Relaxed surfaces of YO3Be3F3 (R3)

Miller indices refer to the conventional cell with roughly a = 4.7 Å, c = 15.8 Å. A slab's termination, or an adsorbate's site, needn't be the most stable one. Unless it was free, the lattice is the bulk crystal's, which may come from another functional.

A (11-26) slab (18 Be, 18 F, 18 O and 6 Y atoms), relaxed in r2SCAN with the first 24 atoms held:
60
Lattice="7.5731 0 0 -2.9066 7.5886 0 0 0 25.5193" pbc="T T F"
Y 1.717 6.459 10.848
Be 6.207 2.348 11.213
Be 5.227 4.946 11.196
Be 4.307 7.437 11.161
O 5.845 0.759 11.427
O 4.889 3.328 11.398
O 3.884 5.863 11.433
F 0.728 0.238 12.237
F -1.209 5.358 12.212
F -0.282 2.814 12.261
Y 1.717 2.108 12.603
Be 4.307 3.086 12.916
Be 5.227 0.595 12.951
Be 3.3 5.585 12.968
O 3.884 1.512 13.189
O 2.938 3.997 13.183
O 1.982 6.565 13.153
F 6.364 1.007 13.967
F 5.394 3.475 13.993
F 4.384 6.051 14.017
Y -1.19 5.345 14.359
Be 3.3 1.235 14.723
Be 2.321 3.833 14.707
Be 1.4 6.324 14.671
F 3.674 1.346 7.702
Be 2.278 0.771 7.911
Be 1.347 3.362 7.946
O 0.198 4.353 7.959
Be 0.374 5.866 8.027
O -0.811 6.849 8.033
O 1.175 1.837 8.081
F 2.793 3.857 8.058
F 1.698 6.378 8.593
Be -1.952 6.449 9.034
Be 0.049 1.441 9.08
Be -0.639 4.108 9.321
Y 4.122 2.731 9.447
O -0.965 2.529 9.619
O 5.592 4.982 9.575
O 0.123 0.015 9.653
F 3.459 0.646 10.253
F 0.44 4.777 10.4
F 2.267 2.886 10.594
O 1.98 2.257 14.855
O 0.11 7.197 14.912
O 1.211 4.908 15.134
F 4.426 1.478 15.811
F 3.391 4.265 15.837
Y 6.553 0.873 16.139
Be 1.318 2.035 16.408
O -0.255 2.797 16.485
O -1.296 5.38 16.483
O 1.068 0.489 16.581
Be -0.76 6.928 16.597
Be -0.757 4.11 17.123
Y 1.876 4.97 17.306
F 3.173 6.68 17.331
F 2.128 2.804 17.516
F 0.561 6.817 17.46
F 0.047 4.376 18.418

A (01-12) slab (18 Be, 18 F, 18 O and 6 Y atoms), relaxed in r2SCAN with the first 26 atoms held:
60
Lattice="7.5731 0 0 1.7599 7.3657 0 0 0 26.1504" pbc="T T F"
F 3.634 1.83 11.038
F 8.301 5.513 11.038
O 6.791 3.404 11.267
O 3.884 7.087 11.267
Be 8.134 2.485 11.495
Be 5.227 6.167 11.495
F 1.697 3.331 12.192
F 6.364 7.014 12.192
O 7.795 1.158 12.444
O 4.889 4.841 12.444
Be 1.54 0.208 12.748
Be 6.207 3.891 12.748
F 2.625 1.118 13.448
F 7.291 4.801 13.448
O 5.845 2.597 13.694
O 2.938 6.28 13.694
Be 7.213 1.669 13.894
Be 4.307 5.352 13.894
Y 4.623 0.66 14.085
Y 1.717 4.343 14.085
F 0.728 2.525 14.655
F 5.394 6.207 14.655
O 6.791 0.415 14.884
O 3.884 4.098 14.884
Be 5.227 3.179 15.112
Be 2.321 6.862 15.112
O 2.343 3.028 8.068
F 2.043 6.028 8.078
Be 3.435 1.993 8.279
F 4.804 2.64 8.528
Be 1.89 4.541 8.467
O 3.228 0.586 8.912
Be 1.083 2.774 8.936
O 8.007 4.143 8.988
F 5.757 0.077 9.247
Be 6.082 6.934 9.275
F 2.939 4.831 9.887
O 1.083 1.738 10.063
O 5.861 5.596 10.058
Y 1.946 6.989 10.159
Be 2.532 0.977 10.33
Be 7.267 4.652 10.267
Y 4.681 3.651 10.507
F 1.551 0.41 15.939
F 6.255 3.977 15.915
O 1.978 5.498 15.959
O 4.88 1.732 16.06
Be 3.304 4.617 16.34
Be 6.041 0.596 16.45
O 3.022 3.298 17.04
Be 8.484 5.446 17.056
O 7.383 6.53 17.056
F 4.175 5.577 17.214
Y 1.366 2.122 17.37
Be 4.143 2.269 17.415
F 6.981 1.22 17.536
O 8.112 4.156 17.844
Y 6.123 4.954 17.84
F 3.233 1.181 18.221
F 5.149 3.032 18.412

A (11-23) slab (30 Be, 30 F, 30 O and 10 Y atoms), relaxed in r2SCAN with the first 40 atoms held:
100
Lattice="8.1262 0 0 -2.7087 11.5768 0 0 0 26.0835" pbc="T T F"
Be -0.013 1.126 11.294
Be 5.458 1.146 11.338
Be -1.367 6.915 11.294
Be 4.103 6.934 11.338
Be 2.681 1.155 11.358
Be 1.327 6.943 11.358
O 4.068 1.937 11.802
O 1.327 1.953 11.838
O 6.795 1.956 11.845
Y 0 3.859 11.836
O -0.027 7.741 11.838
O 2.713 7.725 11.802
O 5.44 7.745 11.845
Y -1.354 9.648 11.836
F 4.082 5.474 11.939
F 2.727 11.262 11.939
F 1.374 5.501 12
F 6.733 5.488 11.97
F 0.02 11.289 12
F 5.379 11.276 11.97
Be 4.05 2.077 13.439
Be 2.696 7.865 13.439
Be 1.395 2.096 13.483
Be 6.744 2.105 13.503
Be 0.04 7.885 13.483
Be 5.39 7.894 13.503
O 0.005 2.888 13.946
O -1.35 8.676 13.946
O 2.731 2.907 13.989
O 5.39 2.904 13.982
Y 4.063 4.81 13.981
O 1.377 8.695 13.989
O 4.036 8.692 13.982
Y 2.709 10.598 13.981
F 1.373 0.636 14.084
F 4.025 0.65 14.115
F 6.792 0.663 14.144
F 0.019 6.425 14.084
F 2.67 6.439 14.115
F 5.437 6.452 14.144
F 3.406 2.222 7.104
F 2.68 7.995 7.514
F 6.291 1.73 7.901
F 5.412 4.641 8.735
F 3.891 10.553 8.687
Y 4.351 2.624 8.777
Be 6.679 0.629 8.973
F 2.85 4.35 9.288
Be 5.455 6.036 9.296
Y 2.92 8.699 9.341
Be 1.265 0.23 9.452
Be 2.747 5.811 9.497
Be 0.034 6 9.461
O 2.693 0.824 9.711
O -0.059 0.91 9.706
F 0.036 4.497 9.687
O 1.436 6.644 9.721
O -1.336 6.652 9.703
O 4.07 6.674 9.704
F 1.229 10.041 9.671
F -1.463 10.269 9.695
Be 1.258 11.542 9.734
O 5.257 0.793 9.789
Be 5.467 3.088 15.623
Be -0.004 3.176 15.588
Be 4.105 8.849 15.612
Be -1.39 8.942 15.615
Be 2.656 3.085 15.657
Be 1.267 8.869 15.659
O 2.7 9.604 16.033
Y 1.031 0.098 16.135
O 4.071 3.829 16.056
O 6.773 3.922 16.076
O 1.349 3.975 16.097
Y -0.264 5.861 16.134
O -0.041 9.729 16.098
O 5.38 9.681 16.083
F 5.421 1.639 16.302
F 4.012 7.405 16.251
F 2.574 1.668 16.364
F -0.108 1.831 16.403
F 1.23 7.492 16.421
F -1.51 7.565 16.466
Be 2.745 10.304 17.396
Be 1.483 4.535 17.62
Be 0.069 10.297 17.611
Be 4.089 4.114 17.67
Be 6.841 4.168 17.934
Be 5.338 10.031 17.894
O 4.031 10.982 17.944
O 0.08 4.965 18.078
O 5.463 4.976 18.077
O 2.851 5.074 18.085
O -1.346 10.69 18.071
O 1.459 10.833 18.056
Y 4.285 6.646 18.19
Y 5.414 1.11 18.332
F 4.024 2.773 18.525
F 6.78 2.782 18.69
F 4.987 8.682 18.688

A (0001) slab (18 Be, 18 F, 18 O and 6 Y atoms), relaxed in r2SCAN with the first 26 atoms held:
60
Lattice="4.6917 0 0 0 8.1262 0 0 0 31.1752" pbc="T T F"
F 3.128 0.038 12.942
F 0.815 1.335 12.942
F 3.094 2.69 12.942
F 0.783 4.101 12.942
F 3.161 5.398 12.942
F 0.748 6.753 12.942
Y 0 2.709 14.376
Y 2.346 6.772 14.376
O 3.92 1.382 16.12
O 1.535 2.704 16.12
O 3.928 4.04 16.12
O 1.574 5.445 16.12
O 3.881 6.767 16.12
O 1.582 8.103 16.12
Be 3.158 0.027 16.655
Be 0.79 1.314 16.655
Be 3.089 2.721 16.655
Be 0.813 4.091 16.655
Be 3.136 5.377 16.655
Be 0.743 6.785 16.655
F 0.748 1.336 18.233
F 3.128 2.747 18.233
F 0.815 4.043 18.233
F 3.094 5.399 18.233
F 0.783 6.81 18.233
F 3.161 8.106 18.233
F 0.425 1.975 8.114
F 2.798 4.183 8.227
F 2.733 7.899 8.241
Y 4.646 0.097 9.128
Y 0.858 3.863 9.055
O 3.926 1.333 10.807
O 1.554 2.75 10.832
O 3.99 4.057 10.821
O 1.547 5.381 10.794
O 3.92 6.808 10.792
O 1.504 0.003 10.854
Be 3.145 2.726 11.296
Be 3.146 5.411 11.25
Be 3.062 0 11.377
Be 0.81 1.37 11.407
Be 0.772 6.735 11.379
Be 0.787 4.122 11.49
Y 2.285 1.379 19.718
Y 0.097 5.356 19.71
O 1.037 3.547 20.683
Be 2.433 3.823 21.242
O 3.121 5.221 21.196
O 3.253 2.511 21.417
O 3.142 7.993 21.381
O 0.878 1.182 21.709
Be 0.134 2.692 21.701
O 0.733 6.55 21.763
Be 0.006 7.996 21.773
Be 2.399 6.587 21.9
Be 2.468 1.169 22.327
Be 4.288 5.449 22.509
F 0.086 4.059 22.916
F 3.217 6.27 23.282
F 2.797 1.14 23.706

A (0001) slab (36 Be, 36 F, 36 O and 12 Y atoms), relaxed in r2SCAN with the first 52 atoms held:
120
Lattice="9.3833 0 0 4.6917 8.1262 0 0 0 31.1752" pbc="T T F"
F 3.943 1.373 12.942
F 8.635 1.373 12.942
F 6.223 2.729 12.942
F 10.914 2.729 12.942
F 3.909 4.025 12.942
F 8.601 4.025 12.942
F 6.289 5.436 12.942
F 10.981 5.436 12.942
F 8.568 6.792 12.942
F 13.26 6.792 12.942
F 6.255 8.088 12.942
F 10.946 8.088 12.942
Y 2.346 1.354 14.376
Y 7.037 1.354 14.376
Y 4.692 5.417 14.376
Y 9.383 5.417 14.376
O 3.109 0.023 16.12
O 7.801 0.023 16.12
O 0.811 1.359 16.12
O 5.502 1.359 16.12
O 3.117 2.681 16.12
O 7.809 2.681 16.12
O 5.455 4.086 16.12
O 10.147 4.086 16.12
O 3.157 5.422 16.12
O 7.848 5.422 16.12
O 5.463 6.745 16.12
O 10.155 6.745 16.12
Be 3.949 1.342 16.655
Be 8.64 1.342 16.655
Be 6.247 2.749 16.655
Be 10.939 2.749 16.655
Be 3.879 4.036 16.655
Be 8.571 4.036 16.655
Be 6.295 5.405 16.655
Be 10.986 5.405 16.655
Be 8.593 6.812 16.655
Be 13.284 6.812 16.655
Be 6.225 8.099 16.655
Be 10.917 8.099 16.655
F 1.531 0.02 18.233
F 6.223 0.02 18.233
F 3.909 1.316 18.233
F 8.601 1.316 18.233
F 1.597 2.727 18.233
F 6.289 2.727 18.233
F 3.877 4.083 18.233
F 8.568 4.083 18.233
F 6.255 5.379 18.233
F 10.946 5.379 18.233
F 3.943 6.79 18.233
F 8.635 6.79 18.233
F 1.938 0.669 8.153
F 5.535 2.672 8.189
F 2.669 3.529 8.233
F 8.988 4.73 8.205
F 12.412 6.797 8.189
F 5.902 5.936 8.291
Y 11.003 5.269 9.045
Y 3.69 1.731 9.054
Y 6.964 4.185 9.109
Y 4.869 7.758 9.109
O 3.16 0.046 10.807
O 0.776 1.304 10.782
O 5.428 1.342 10.801
O 7.79 2.751 10.778
O 5.498 4.082 10.823
O 10.203 4.089 10.841
O 7.79 5.395 10.821
O 12.474 5.399 10.834
O 10.198 6.701 10.755
O 12.568 8.12 10.778
O 3.146 2.672 10.874
O 5.457 6.788 10.903
Be 10.959 8.104 11.222
Be 8.602 1.377 11.323
Be 10.918 2.692 11.317
Be 3.918 4.061 11.332
Be 8.605 6.776 11.253
Be 1.619 0.023 11.403
Be 6.223 2.675 11.368
Be 8.628 4.048 11.374
Be 6.256 5.45 11.415
Be 13.224 6.765 11.414
Be 3.98 1.274 11.486
Be 10.96 5.416 11.487
Y 4.687 2.592 19.71
Y 9.373 2.772 19.717
Y 11.724 6.656 19.71
Y 7.027 6.836 19.717
O 3.589 0.875 20.682
O 10.627 4.938 20.682
Be 11.564 3.866 21.24
O 3.736 3.97 21.194
Be 9.218 7.93 21.241
O 10.773 8.034 21.195
O 8.493 1.274 21.377
O 1.455 2.5 21.414
O 6.147 5.337 21.377
O 8.493 6.563 21.414
Be 2.398 1.228 21.701
O 8.502 3.892 21.713
Be 9.436 5.291 21.7
O 6.156 7.956 21.714
O 6.039 2.641 21.762
Be 6.928 3.994 21.774
O 13.077 6.704 21.762
Be 13.965 8.057 21.776
Be 6.904 1.217 21.898
Be 4.558 5.28 21.897
Be 9.287 2.506 22.324
Be 6.94 6.569 22.325
Be 4.517 3.076 22.508
Be 11.555 7.139 22.507
F 3.559 1.957 22.915
F 10.597 6.021 22.914
F 7.038 0.352 23.279
F 4.692 4.416 23.279
F 9.429 2.191 23.7
F 7.083 6.254 23.701
